Relaxed point defects in In5Ga3O12 (P63/mmc)

Each is one defect in a periodic cell, named by the atoms that it adds and removes. Nearby atoms may have rearranged, and its site needn't be the most stable one. Unless it was free, the lattice is the bulk crystal's, which may come from another functional.

One O vacancy (Ga18In30O71, charge +2), loosely relaxed in r2SCAN:
119
Lattice="10.0938 5.8276 0 0 11.6553 0 0 0 12.1963" pbc="T T T"
In 1.688 2.91 0.091
In 0 5.837 0.087
In 8.404 8.737 0.087
O 4.983 4.855 1.047
O 8.444 4.908 1.047
O 3.335 7.717 1.047
O 6.717 7.764 0.959
O 1.654 10.741 1.047
O 5.106 10.684 1.047
O 6.761 13.548 1.047
O 3.377 13.59 0.957
O 10.092 13.613 0.958
O 1.697 4.866 1.112
O 10.092 7.754 1.114
O 8.397 10.692 1.113
Ga 5.023 4.837 3.028
Ga 8.407 4.887 3.028
O 6.702 5.695 3.015
Ga 3.336 7.76 3.028
In 6.698 7.754 3.043
O 1.784 8.831 3.014
O 4.916 8.786 3.023
Ga 1.687 10.714 3.027
Ga 5.07 10.666 3.027
O 3.391 11.523 3.024
In 3.394 13.581 3.042
Ga 6.756 13.588 3.027
In 10.092 13.633 3.042
O 5.175 14.613 3.023
O 8.307 14.66 3.026
O 0 0.065 3.135
Ga 0 1.964 3.088
O 1.588 2.969 3.145
Ga 1.664 4.846 3.087
O 0 5.72 3.147
O 3.309 5.796 3.136
Ga 8.429 10.674 3.087
O 6.784 11.625 3.131
O 8.505 8.796 3.152
O 5.009 4.845 5.015
O 8.418 4.899 5.015
O 3.333 7.743 5.016
O 1.673 10.721 5.014
O 5.088 10.672 5.016
O 6.758 13.569 5.017
O 6.672 7.736 5.125
O 0.001 7.838 5.125
O 3.42 13.566 5.126
O 0.003 2.063 5.229
O 1.578 4.794 5.228
O 8.514 10.626 5.227
In 0 0.003 6.091
In 1.808 2.841 6.131
In 3.362 5.826 6.091
In 6.691 5.798 6.082
In 0 5.973 6.121
In 5.002 8.724 6.077
In 8.287 8.67 6.121
In 1.689 8.789 6.083
In 3.403 11.624 6.073
In 6.732 11.654 6.097
In 5.092 14.552 6.077
In 8.404 14.618 6.075
O 3.421 3.897 7.147
O 6.73 3.884 7.06
O 8.396 6.75 7.146
O 1.717 6.838 7.146
O 3.366 9.714 7.06
O 6.677 9.722 7.147
O 1.702 12.57 7.145
O 8.378 12.669 7.147
O 5.017 6.784 7.156
O 5.073 12.611 7.157
O 10.092 15.573 7.156
O 1.706 2.899 8.867
O 0 5.859 8.88
O 8.385 8.726 8.881
O 0 0.007 9.125
Ga 1.675 0.972 9.123
Ga 3.36 3.891 9.125
O 3.358 5.824 9.126
Ga 1.684 6.793 9.125
Ga 5.043 6.797 9.13
Ga 8.418 6.8 9.125
Ga 0 9.717 9.129
Ga 6.734 9.718 9.126
O 6.736 11.652 9.122
Ga 5.051 12.625 9.129
Ga 8.409 12.62 9.125
O 4.935 2.853 9.164
In 6.73 3.885 9.151
O 6.732 5.955 9.156
O 1.574 8.676 9.155
O 5.16 8.68 9.165
In 3.365 9.713 9.151
O 3.362 11.783 9.166
O 8.522 14.503 9.166
In 0 3.886 9.354
O 1.656 1.042 11.093
O 3.291 3.872 11.092
O 1.637 6.746 11.094
O 5.02 6.781 11.127
O 8.435 6.866 11.094
O 0.003 9.746 11.127
O 6.799 9.701 11.095
O 5.078 12.61 11.126
O 8.457 12.57 11.095
O 6.728 3.887 11.249
O 3.364 9.712 11.249
O 0 3.885 11.357
In 0 0.029 12.152
In 3.34 5.814 12.151
In 6.719 5.829 12.188
In 5.045 8.731 12.18
In 1.676 8.75 12.189
In 6.754 11.642 12.157
In 3.375 11.659 12.178
In 5.049 14.558 12.18
In 8.42 14.577 12.179

One O vacancy (Ga18In30O71, charge +1, atomic moments summing to 0.6 μB), relaxed in r2SCAN:
119
Lattice="10.0938 5.8276 0 0 11.6553 0 0 0 12.1963" pbc="T T T"
In 1.673 2.919 0.026
In 0 5.819 0.022
In 6.723 5.829 0.003
In 1.678 8.746 0.004
In 8.419 8.746 0.021
O 3.361 1.944 0.956
O 6.732 7.773 0.956
O 10.092 13.594 0.956
O 1.691 4.863 1.079
O 5.005 4.86 1.06
O 8.437 4.886 1.061
O 3.35 7.733 1.061
O 10.091 7.761 1.08
O 1.66 10.72 1.062
O 5.085 10.69 1.061
O 8.403 10.688 1.079
O 6.747 13.563 1.061
Ga 5.033 4.848 3.036
Ga 8.411 4.874 3.037
O 6.715 5.704 3.032
In -0.001 7.781 3.047
Ga 3.349 7.762 3.037
In 6.718 7.765 3.047
O 1.782 8.816 3.032
O 4.93 8.793 3.039
Ga 1.683 10.701 3.037
Ga 5.061 10.676 3.036
O 3.379 11.532 3.043
In 3.374 13.593 3.048
Ga 6.743 13.59 3.036
O 5.161 14.619 3.037
O 8.309 14.644 3.045
O 0 0.043 3.093
Ga 0 1.958 3.071
O 1.579 2.974 3.082
Ga 1.669 4.85 3.071
O 0 5.709 3.086
O 3.328 5.807 3.096
O 8.513 8.8 3.091
Ga 8.425 10.677 3.07
O 6.766 11.634 3.091
O 5.022 4.858 5.023
O 8.424 4.883 5.024
O 3.349 7.748 5.024
O 1.666 10.705 5.024
O 5.075 10.685 5.025
O 6.739 13.573 5.025
O 0.003 2.008 5.137
O 1.626 4.822 5.137
O 0.001 7.786 5.138
O 6.714 7.762 5.139
O 8.468 10.654 5.137
O 3.377 13.592 5.14
In 1.745 2.877 6.144
In 3.366 5.829 6.085
In 6.713 5.818 6.091
In 0 5.9 6.137
In 5.028 8.734 6.087
In 8.349 8.706 6.133
In 1.683 8.762 6.091
In 3.381 11.643 6.082
In 0 11.654 6.09
In 6.727 11.657 6.094
In 5.065 14.562 6.088
In 8.408 14.59 6.081
O 6.73 3.885 7.053
O 3.365 9.713 7.054
O 3.39 3.911 7.158
O 1.713 6.805 7.158
O 5.026 6.79 7.155
O 8.422 6.772 7.159
O 6.708 9.736 7.16
O 1.676 12.591 7.158
O 5.064 12.616 7.157
O 8.38 12.638 7.159
O 10.09 15.562 7.155
O 1.766 2.866 9.007
O 0 5.923 9.017
O 8.328 8.693 9.022
O 4.942 2.853 9.147
In 0 3.885 9.148
Ga 3.372 3.897 9.144
O 3.369 5.831 9.142
O 6.729 5.95 9.141
Ga 1.695 6.8 9.144
Ga 5.046 6.798 9.133
Ga 8.417 6.789 9.146
O 1.577 8.681 9.14
O 5.153 8.68 9.148
Ga 0 9.714 9.133
Ga 6.723 9.724 9.146
O 0 11.65 9.141
O 6.725 11.658 9.14
Ga 1.677 12.615 9.144
Ga 5.048 12.627 9.133
Ga 8.399 12.627 9.144
In 6.73 3.886 9.154
In 3.365 9.713 9.154
O 3.365 11.777 9.153
O 8.519 14.508 9.154
O 1.665 0.997 11.112
O 3.335 3.887 11.111
O 1.671 6.775 11.111
O 5.027 6.785 11.132
O 8.427 6.819 11.113
O 0.004 9.738 11.133
O 6.756 9.717 11.113
O 5.07 12.615 11.133
O 8.423 12.599 11.113
O 0.001 3.885 11.221
O 6.729 3.886 11.249
O 3.364 9.712 11.249
In 0.001 0.015 12.175
In 3.351 5.82 12.173
In 5.047 8.734 12.192
In 6.743 11.648 12.178
In 3.371 11.659 12.192
In 5.047 14.562 12.193
In 8.418 14.573 12.19

One Ga vacancy (Ga17In30O72, charge -3), relaxed in r2SCAN:
119
Lattice="10.0938 5.8276 0 0 11.6553 0 0 0 12.1963" pbc="T T T"
In 5.01 2.899 0.013
In 6.72 5.806 0.044
In 10.086 5.847 0.006
In 1.701 8.76 0.071
In 6.732 11.647 0.058
In 1.605 2.951 0.352
O 9.955 7.728 0.901
O 6.747 7.778 0.928
O 1.674 5.092 1.024
O 3.422 7.745 1.042
O 1.719 10.712 1.029
O 3.412 13.512 0.954
O 10.057 13.637 0.952
O 8.398 16.469 1.023
O 4.991 4.854 1.054
O 5.046 10.676 1.058
O 8.405 10.675 1.062
O 6.728 13.601 1.051
O 1.712 3.126 2.661
Ga 1.684 4.897 3.047
O 6.724 5.677 2.96
In 6.836 7.749 3.021
Ga 3.419 7.757 3.047
O 1.841 8.752 2.957
Ga 1.691 10.636 3.043
Ga 5.059 10.667 3.046
Ga 8.41 10.721 3.048
O 6.701 11.677 3.007
Ga 6.673 13.585 3.046
Ga 8.402 16.464 3.043
In 3.252 1.922 3.079
O 5.096 2.95 3.052
Ga 5.034 4.838 3.05
O -0.001 5.765 3.055
O 3.394 5.85 3.078
O 4.995 8.779 3.063
O -0.001 11.257 3.127
O 3.368 11.505 3.104
In 10.093 13.655 3.052
O 8.25 14.58 3.118
O 8.381 8.949 3.427
O 1.696 4.846 5.033
O 5.049 4.859 5.037
O 3.356 7.77 5.041
O 5.101 10.694 5.041
O 6.682 13.568 5.05
O 8.329 4.872 5.071
O 6.684 7.679 5.145
O 0.035 7.816 5.149
O 1.739 10.628 5.078
O 8.413 10.912 5.071
O 0.148 1.922 5.179
O 3.345 1.945 5.171
In 8.491 8.774 5.749
In 0.008 0.01 5.99
In 3.362 5.819 6.042
In 8.389 14.589 6.04
In 5.029 2.915 6.082
In 0.018 5.864 6.104
In 5.08 8.729 6.064
In 3.379 11.635 6.081
In 1.669 2.883 6.245
In 6.732 5.837 6.219
In 1.694 8.756 6.18
In 6.74 11.668 6.16
O 3.437 9.697 7.074
O 6.792 9.694 7.123
O 10.039 9.778 7.066
O 6.7 15.495 7.08
O 3.384 3.927 7.175
O 1.718 6.779 7.168
O 4.963 6.791 7.171
O 8.442 6.813 7.16
O 1.739 12.511 7.226
O 5.054 12.613 7.186
O 8.401 12.708 7.194
O 10.05 15.586 7.151
O 1.775 2.844 9.014
O 6.696 5.928 9.019
O 1.577 8.713 9.029
In 0.001 3.898 9.146
Ga 1.681 6.825 9.149
Ga 5.029 6.781 9.138
Ga 8.406 6.786 9.097
In 3.393 9.698 9.147
Ga 6.761 9.7 9.097
Ga -0.001 9.754 9.133
O 6.753 11.64 9.097
Ga 8.413 12.652 9.142
O 4.909 2.839 9.178
Ga 3.333 3.872 9.195
In 6.702 3.873 9.152
O 3.342 5.813 9.197
O 10.092 5.835 9.16
O 0 5.979 9.154
O 5.186 8.666 9.152
O 3.403 11.754 9.242
Ga 1.691 12.609 9.176
Ga 5.068 12.609 9.157
O 8.517 14.54 9.24
O 8.32 8.673 9.265
O 1.676 0.982 11.115
O 8.336 6.687 11.055
O 5.049 6.769 11.109
O 1.7 6.89 11.097
O 0.043 9.738 11.125
O 6.721 9.757 11.119
O 5.125 12.605 11.124
O 8.373 12.614 11.124
O 0.056 3.945 11.226
O 3.29 3.868 11.171
O 6.671 3.879 11.227
O 3.381 9.676 11.222
In 3.355 5.841 12.136
In 8.428 8.712 12.061
In 3.359 11.662 12.102
In 8.405 14.583 12.126
In 5.069 8.739 12.19
In 10.078 11.694 12.174

One Ga vacancy (Ga17In30O72, charge -2, atomic moments summing to 0.9 μB), loosely relaxed in r2SCAN:
119
Lattice="10.0938 5.8276 0 0 11.6553 0 0 0 12.1963" pbc="T T T"
In 5.023 2.902 -0.001
In 6.725 5.804 0.076
In 1.707 8.756 0.09
In 6.731 11.649 0.078
In 1.635 2.957 0.319
O 9.962 7.724 0.901
O 6.756 7.785 0.937
O 3.416 13.518 0.948
O 1.681 5.073 1.02
O 3.43 7.737 1.041
O 1.716 10.726 1.03
O 10.057 13.628 0.951
O 8.423 16.463 1.02
O 4.986 4.847 1.054
O 5.038 10.682 1.065
O 8.406 10.662 1.066
O 6.737 13.607 1.054
O 1.693 3.104 2.655
O 6.727 5.677 2.932
O 1.834 8.757 2.932
Ga 5.031 4.838 3.046
Ga 1.68 4.883 3.044
In 6.828 7.747 3.033
Ga 3.412 7.755 3.046
Ga 1.689 10.64 3.041
Ga 5.062 10.667 3.05
O 6.712 11.672 2.998
Ga 6.68 13.584 3.046
Ga 8.406 16.467 3.039
In 3.262 1.921 3.069
O 5.101 2.949 3.059
O -0.001 5.75 3.06
O 3.382 5.844 3.083
In 0 7.812 3.052
O 4.99 8.778 3.063
Ga 8.413 10.708 3.053
O 0.001 11.301 3.135
O 3.366 11.506 3.128
O 8.258 14.585 3.134
O 8.402 8.927 3.429
O 1.698 4.833 5.031
O 5.056 4.868 5.03
O 3.343 7.773 5.039
O 5.103 10.69 5.041
O 8.33 4.883 5.067
O 1.717 10.616 5.078
O 8.401 10.894 5.076
O 6.678 13.561 5.052
O 0.139 1.929 5.162
O 3.334 1.953 5.163
O 6.677 7.684 5.15
O 0.036 7.809 5.15
In 8.453 8.784 5.787
In 3.364 5.823 6.03
In 0.001 11.635 5.993
In 3.374 11.635 6.049
In 8.385 14.582 6.024
In 5.032 2.916 6.076
In 0.016 5.855 6.1
In 5.064 8.732 6.07
In 6.732 5.839 6.223
In 1.686 8.745 6.205
In 6.731 11.67 6.18
In 1.697 2.906 6.257
O 8.463 6.843 7.144
O 3.427 9.713 7.074
O 6.786 9.693 7.133
O 10.038 9.753 7.055
O 6.706 15.499 7.075
O 3.401 3.933 7.176
O 1.714 6.762 7.17
O 4.966 6.792 7.172
O 1.717 12.526 7.202
O 5.032 12.61 7.188
O 8.401 12.705 7.194
O 10.031 15.582 7.158
O 1.779 2.855 8.993
O 6.722 5.943 9.003
O 1.579 8.706 9.007
In 0.001 3.896 9.146
Ga 1.684 6.817 9.149
Ga 5.039 6.787 9.138
Ga 8.418 6.801 9.103
Ga 0 9.744 9.134
Ga 6.749 9.709 9.105
O 6.744 11.645 9.086
Ga 8.41 12.643 9.144
O 0.001 0.01 9.16
Ga 1.68 0.97 9.171
O 4.919 2.844 9.185
Ga 3.347 3.882 9.188
In 6.71 3.879 9.15
O 3.352 5.818 9.205
O 0.001 5.966 9.163
O 5.178 8.671 9.152
In 3.385 9.704 9.151
Ga 5.057 12.616 9.158
O 8.317 8.683 9.274
O 3.377 11.768 9.261
O 8.516 14.532 9.261
O 1.654 1.018 11.13
O 8.356 6.704 11.077
O 5.069 6.766 11.109
O 1.702 6.887 11.1
O 0.063 9.731 11.117
O 6.708 9.763 11.12
O 5.122 12.605 11.126
O 8.373 12.599 11.127
O 0.055 3.913 11.238
O 3.295 3.869 11.16
O 6.684 3.895 11.228
O 3.374 9.681 11.227
In 3.363 5.842 12.122
In 8.4 8.732 12.055
In 3.36 11.665 12.097
In 8.413 14.575 12.106
In 5.067 8.74 12.19
In 10.079 11.686 12.17
In 10.093 17.473 12.186

One In vacancy (Ga18In29O72, charge -3), relaxed in r2SCAN:
119
Lattice="10.0938 5.8276 0 0 11.6553 0 0 0 12.1963" pbc="T T T"
In 5.036 2.918 0.004
In 3.369 5.832 0.022
In 6.738 5.833 0.004
In 1.68 8.728 0.005
In 5.057 8.745 0.005
In 3.354 11.66 0.005
In 6.723 11.658 0.019
In 8.411 14.556 0.004
In 10.092 17.474 0.022
O 3.332 1.959 0.943
O 6.756 7.785 0.949
O 10.092 13.565 0.95
O 0 1.882 1.069
O 1.734 4.884 1.071
O 5.057 4.879 1.08
O 3.387 7.768 1.08
O 1.667 10.662 1.08
O 5.037 10.705 1.079
O 8.356 10.714 1.074
O 6.704 13.594 1.079
O 8.423 16.491 1.079
In 3.328 1.962 3.044
O 5.128 2.983 3.047
Ga 1.689 4.86 3.045
Ga 5.056 4.873 3.049
O 3.386 5.84 3.048
In 6.761 7.789 3.05
Ga 10.092 7.76 3.044
O 4.962 8.812 3.049
O 8.535 8.812 3.047
Ga 1.671 10.665 3.049
Ga 5.035 10.701 3.049
O 3.344 11.548 3.047
O 10.092 11.509 3.047
Ga 6.708 13.598 3.049
Ga 8.42 16.494 3.049
O 10.092 17.455 3.047
O 1.555 2.985 3.052
O 6.747 5.72 3.052
Ga 3.382 7.77 3.05
O 1.783 8.777 3.052
Ga 8.403 10.687 3.05
O 6.705 11.668 3.051
In 10.092 13.557 3.051
O 8.307 14.605 3.05
O 1.733 4.888 5.023
O 5.054 4.876 5.019
O 10.09 7.707 5.022
O 3.388 7.767 5.02
O 1.667 10.665 5.02
O 5.035 10.705 5.019
O 8.359 10.713 5.026
O 6.703 13.595 5.019
O 8.424 16.491 5.02
O 3.337 1.956 5.146
O 6.756 7.786 5.151
O 10.092 13.563 5.152
In 5.034 2.917 6.095
In 3.368 5.829 6.078
In 6.737 5.833 6.093
In 1.679 8.729 6.094
In 5.056 8.746 6.095
In -0.001 11.648 6.079
In 3.353 11.661 6.095
In 6.721 11.658 6.076
In 8.412 14.556 6.094
In 1.649 2.93 6.211
In 8.44 8.758 6.233
In 10.092 11.62 6.236
O 0.003 3.881 7.02
O 6.728 3.884 7.043
O 3.363 9.712 7.044
O 3.406 3.922 7.147
O 8.422 6.734 7.147
O 1.744 6.819 7.148
O 5.035 6.79 7.148
O -0.001 9.725 7.149
O 6.68 9.755 7.147
O 1.669 12.57 7.148
O 5.057 12.619 7.148
O 8.347 12.647 7.147
Ga 1.667 1.024 9.147
Ga 3.309 3.869 9.146
O 3.366 5.828 9.146
O 6.721 5.94 9.148
Ga 1.64 6.758 9.148
Ga 5.038 6.793 9.147
Ga 8.424 6.852 9.147
O 1.579 8.69 9.147
O 5.143 8.675 9.146
O 8.259 8.652 9.143
Ga -0.001 9.72 9.147
In 3.365 9.711 9.148
Ga 6.783 9.696 9.147
O 6.725 11.655 9.148
O 3.371 11.768 9.145
O 10.092 11.83 9.137
Ga 5.053 12.621 9.147
Ga 8.451 12.585 9.146
O 4.95 14.504 9.145
O 8.514 14.516 9.148
In 6.729 15.538 9.147
O 10.092 17.478 9.146
O 1.834 2.824 9.174
O 3.418 3.931 11.147
O 8.423 6.735 11.146
O 1.74 6.818 11.147
O 5.035 6.792 11.146
O 6.681 9.753 11.146
O 1.668 12.554 11.147
O 5.057 12.618 11.146
O 8.352 12.645 11.146
O 10.093 15.552 11.146
O 3.364 9.711 11.251
O 10.089 9.715 11.269
O 6.729 15.539 11.25
In 1.651 2.929 12.046
In -0.001 5.791 12.07
In 8.441 8.757 12.065

One In vacancy (Ga18In29O72, charge -2, atomic moments summing to 0.9 μB), loosely relaxed in r2SCAN:
119
Lattice="10.0938 5.8276 0 0 11.6553 0 0 0 12.1963" pbc="T T T"
In 10.092 5.83 -0.001
O 3.341 1.953 0.948
O -0.001 7.751 0.955
O 6.747 7.778 0.954
O 0.002 1.906 1.062
O 1.715 4.87 1.064
O 5.041 4.872 1.072
O 3.374 7.756 1.072
O 1.663 10.679 1.072
O 5.052 10.7 1.072
O 8.376 10.702 1.068
O 6.717 13.583 1.071
O 8.427 16.508 1.072
In 3.34 1.954 3.043
O 5.14 2.975 3.046
Ga 1.678 4.854 3.047
Ga 5.047 4.862 3.047
O 3.367 5.829 3.047
Ga 3.37 7.766 3.049
Ga 10.092 7.772 3.046
O 4.949 8.803 3.048
O 8.526 8.807 3.047
Ga 1.674 10.678 3.048
Ga 5.044 10.69 3.048
O 3.355 11.54 3.045
O 10.092 11.52 3.046
Ga 6.72 13.593 3.048
O 8.307 14.619 3.049
Ga 8.416 16.506 3.048
O 10.092 17.478 3.047
O 1.563 2.98 3.059
O 6.735 5.713 3.052
In 6.75 7.782 3.05
O 1.782 8.791 3.051
Ga 8.413 10.68 3.053
O 6.725 11.656 3.054
In 10.091 13.571 3.052
O 1.709 4.877 5.034
O 5.038 4.87 5.024
O 10.088 7.734 5.034
O 3.375 7.755 5.025
O 1.663 10.682 5.024
O 5.051 10.698 5.024
O 8.385 10.698 5.04
O 6.716 13.584 5.024
O 8.429 16.507 5.024
O 3.345 1.95 5.14
O 6.75 7.781 5.146
O 10.092 13.574 5.147
In 5.036 2.913 6.1
In 3.36 5.824 6.101
In 6.733 5.832 6.098
In 10.092 5.831 6.1
In 1.679 8.734 6.099
In 5.055 8.741 6.1
In 3.359 11.66 6.101
In 6.732 11.651 6.097
In 8.413 14.561 6.101
In 1.659 2.925 6.18
In 0 5.803 6.209
In 8.432 8.751 6.21
O 6.727 3.883 7.044
O 3.364 9.711 7.044
O 0.007 3.88 7.051
O 5.031 6.787 7.149
O 0 9.73 7.15
O 5.062 12.616 7.148
O 3.387 3.907 7.152
O 1.721 6.813 7.154
O 8.417 6.755 7.154
O 6.698 9.739 7.154
O 1.674 12.593 7.151
O 8.371 12.639 7.155
Ga 1.658 1.031 9.144
O 4.939 2.853 9.142
Ga 3.3 3.874 9.144
O 3.365 5.828 9.144
O -0.001 5.923 9.138
O 6.73 5.948 9.149
Ga 1.639 6.749 9.148
Ga 5.041 6.794 9.146
Ga 8.432 6.86 9.147
O 1.577 8.678 9.148
O 5.154 8.68 9.145
O 8.326 8.692 9.142
Ga -0.001 9.718 9.146
In 3.365 9.712 9.146
Ga 6.793 9.7 9.148
O 6.726 11.655 9.149
O 3.361 11.777 9.141
Ga 5.051 12.622 9.145
Ga 8.452 12.575 9.148
O 8.516 14.504 9.147
In 6.728 15.538 9.145
O 10.092 17.48 9.144
O 1.762 2.866 9.169
O 3.397 3.912 11.138
O 1.715 6.809 11.141
O 5.029 6.789 11.142
O 8.418 6.76 11.14
O 6.699 9.736 11.141
O 1.674 12.582 11.138
O 5.061 12.616 11.142
O 8.377 12.637 11.141
O 10.092 15.557 11.142
O 3.365 9.711 11.247
O 6.727 15.538 11.246
O 10.087 9.717 11.281
In 1.661 2.925 12.08
In 8.43 8.752 12.1
In 10.092 11.632 12.109
In 5.037 2.913 12.193
In 3.36 5.824 12.194
In 6.732 5.832 12.19
In 1.678 8.734 12.19
In 5.054 8.741 12.194
In 3.359 11.659 12.193
In 6.732 11.651 12.192
In 8.413 14.561 12.192

One interstitial O atom (Ga18In30O73, charge -2), loosely relaxed in r2SCAN:
121
Lattice="10.0938 5.8276 0 0 11.6553 0 0 0 12.1963" pbc="T T T"
In 5.055 2.918 0.016
In 0.001 5.806 0.1
In 5.03 8.752 0.1
In 10.072 5.815 0.227
O 3.414 1.97 0.882
O 0 7.805 0.931
O 6.76 7.752 0.931
O 8.265 4.771 0.999
O 5.009 4.885 1.049
O 3.316 7.752 1.048
O 10.013 7.862 1.003
O 1.722 10.568 1.003
O 8.372 10.65 1.049
O 6.736 13.55 1.049
O 1.722 4.835 1.062
O 5.048 10.728 1.062
O 1.64 0.947 2.559
O 9.785 5.65 2.905
O 5.025 8.75 2.923
O 10.09 11.632 2.924
Ga 0.125 1.874 3.017
In 3.325 1.919 3.019
O 5.134 2.963 2.985
Ga 8.243 4.759 3.033
O 3.367 5.898 3.045
In 6.833 7.74 3.027
In 0.026 7.876 3.028
Ga 1.686 10.827 3.017
O 6.791 11.622 3.045
Ga 4.976 4.843 3.054
Ga 1.684 4.991 3.083
O 6.637 5.691 3.092
Ga 3.387 7.829 3.051
O 8.598 8.797 3.127
O 1.824 8.875 3.126
Ga 5.164 10.618 3.082
Ga 8.474 10.673 3.051
Ga 6.683 13.541 3.053
O 8.247 14.557 3.092
O 1.595 3.219 3.374
O 3.585 11.427 3.373
O 4.988 4.833 5.046
O 10.075 7.663 5.021
O 3.435 7.796 5.039
O 1.581 10.72 5.021
O 8.47 10.731 5.039
O 6.68 13.557 5.046
O 3.417 1.972 5.137
O 8.378 4.837 5.084
O 1.667 5.091 5.096
O 6.739 7.756 5.127
O 5.243 10.553 5.095
O 10.087 13.613 5.127
In 1.674 2.954 5.883
In 3.396 11.626 5.883
In 8.45 8.731 6.012
In 1.693 8.779 6.013
In 6.723 5.813 6.065
In 3.371 5.868 6.121
In 6.768 11.639 6.12
In 8.396 14.569 6.064
In 5.014 2.894 6.173
In 10.084 5.821 6.166
In 0.012 5.888 6.203
In 5.105 8.721 6.203
O 0.033 3.857 7.018
O 3.357 9.754 7.019
O 1.703 0.982 7.127
O 3.296 3.927 7.147
O 5.05 12.544 7.148
O 6.715 15.531 7.059
O 5.062 6.753 7.173
O 8.398 6.804 7.186
O 1.739 6.909 7.194
O 6.853 9.706 7.193
O 8.38 12.661 7.173
O 10.092 15.525 7.186
O 4.919 2.839 9.028
O 0.008 5.953 9.023
O 5.161 8.684 9.023
O 0.008 0.004 9.08
In 0.021 3.878 9.109
Ga 3.349 3.887 9.123
O 3.367 5.842 9.131
Ga 1.689 6.822 9.149
In 3.371 9.731 9.109
Ga 6.754 9.706 9.148
O 6.744 11.648 9.131
Ga 1.676 12.622 9.098
Ga 5.041 12.61 9.123
In 6.71 15.528 9.127
O 1.79 2.837 9.211
O 6.724 5.942 9.194
Ga 5.046 6.801 9.164
Ga 8.425 6.781 9.16
O 3.352 11.784 9.21
Ga 8.415 12.622 9.164
O 8.51 14.505 9.195
Ga 10.087 15.56 9.161
O 1.58 8.708 9.258
O 8.332 8.668 9.258
O 1.608 0.928 11.149
O 3.383 3.921 11.091
O 8.45 6.73 11.133
O 1.668 6.75 11.117
O 5.008 6.831 11.126
O 6.681 9.723 11.117
O 5.088 12.623 11.09
O 8.421 12.575 11.126
O 10.054 15.606 11.134
O 6.669 3.849 11.19
O 0.016 3.944 11.198
O 3.425 9.696 11.199
In 1.678 2.887 12.146
In 6.705 5.822 12.127
In 1.673 8.735 12.081
In 8.402 8.736 12.081
In 3.34 11.663 12.146
In 8.395 14.55 12.126
In 3.35 5.821 12.189
In 6.717 11.645 12.189

One interstitial O atom (Ga18In30O73, charge -1, atomic moments summing to 0.9 μB), loosely relaxed in r2SCAN:
121
Lattice="10.0938 5.8276 0 0 11.6553 0 0 0 12.1963" pbc="T T T"
In 1.663 2.922 0.022
In 6.727 5.816 0.021
In 3.363 11.633 0.023
In 8.401 14.572 0.021
O 3.368 1.944 0.927
O 0 7.783 0.947
O 6.741 7.762 0.947
O 5.002 4.826 1.048
O 1.685 4.929 1.034
O 3.389 7.76 1.046
O 10.006 7.803 1.006
O 1.667 10.591 1.006
O 5.112 10.649 1.034
O 8.415 10.71 1.046
O 6.681 13.573 1.048
O 8.435 4.87 1.069
O 1.424 0.822 2.673
In 3.254 1.878 3.033
Ga 0.091 2.039 3.047
Ga 4.98 4.818 3.044
Ga 8.25 4.763 3.032
O 6.642 5.68 2.989
O 3.382 5.882 3.03
In 6.808 7.731 3.045
Ga 3.405 7.799 3.037
In 0.006 7.858 3.045
O 1.827 8.818 3.05
O 8.55 8.828 3.049
Ga 1.811 10.714 3.046
Ga 8.457 10.704 3.037
O 6.785 11.642 3.03
Ga 6.663 13.558 3.043
O 8.24 14.568 2.989
O 5.084 2.935 3.093
O 1.61 3.206 3.093
Ga 1.699 5.001 3.05
O 0.002 5.795 3.062
O 5.019 8.759 3.063
Ga 5.18 10.626 3.051
O 3.581 11.446 3.092
O 9.799 17.311 3.444
O 0.017 1.99 5.033
O 5.011 4.876 5.033
O 3.381 7.767 5.032
O 1.732 10.674 5.033
O 8.417 10.699 5.032
O 6.729 13.556 5.032
O 3.356 1.937 5.137
O 8.283 4.781 5.068
O 1.709 4.959 5.068
O 6.761 7.742 5.14
O 5.149 10.656 5.069
O 10.086 13.639 5.14
In 5.038 2.908 6.04
In 10.09 5.825 5.956
In 1.693 2.935 6.073
In 0.009 5.853 6.078
In 3.367 5.85 6.12
In 5.074 8.736 6.078
In 8.434 8.741 6.099
In 1.694 8.76 6.098
In 6.75 11.645 6.119
In 3.389 11.653 6.074
In 6.71 5.824 6.154
In 8.399 14.553 6.154
O 1.656 0.955 7.129
O 0.015 3.913 7.051
O 6.681 3.856 7.072
O 8.457 6.773 7.136
O 3.397 9.711 7.051
O 0.001 9.764 7.136
O 3.379 3.909 7.162
O 1.699 6.827 7.175
O 5.025 6.808 7.167
O 6.762 9.712 7.175
O 5.075 12.626 7.162
O 8.409 12.601 7.167
O 1.792 2.847 9.124
In 0.014 3.892 9.131
Ga 3.36 3.888 9.132
O 3.367 5.834 9.131
O 6.729 5.943 9.083
Ga 1.688 6.818 9.136
Ga 8.426 6.784 9.127
O 1.578 8.706 9.138
O 8.33 8.667 9.137
In 3.38 9.719 9.131
Ga 6.75 9.707 9.136
O 6.737 11.652 9.131
O 3.363 11.78 9.123
Ga 1.679 12.624 9.114
Ga 5.047 12.619 9.132
O 8.513 14.509 9.083
Ga 10.089 15.558 9.127
O 4.934 2.848 9.204
O 0.004 5.962 9.163
Ga 5.047 6.796 9.152
O 5.168 8.675 9.163
O 0.009 11.659 9.152
Ga 8.41 12.626 9.152
In 6.72 15.534 9.155
O 3.333 3.917 11.115
O 1.711 6.811 11.105
O 5.047 6.767 11.122
O 8.406 6.755 11.104
O 6.755 9.729 11.106
O 1.673 12.62 11.123
O 5.06 12.582 11.115
O 8.385 12.641 11.122
O 10.054 15.556 11.104
O 0.011 3.909 11.212
O 6.733 3.886 11.24
O 3.391 9.709 11.212
In 5.022 2.898 12.143
In 0.014 0.007 12.176
In 0 5.844 12.173
In 3.364 5.83 12.19
In 1.685 8.733 12.15
In 5.062 8.732 12.173
In 8.407 8.747 12.151
In 6.732 11.653 12.189
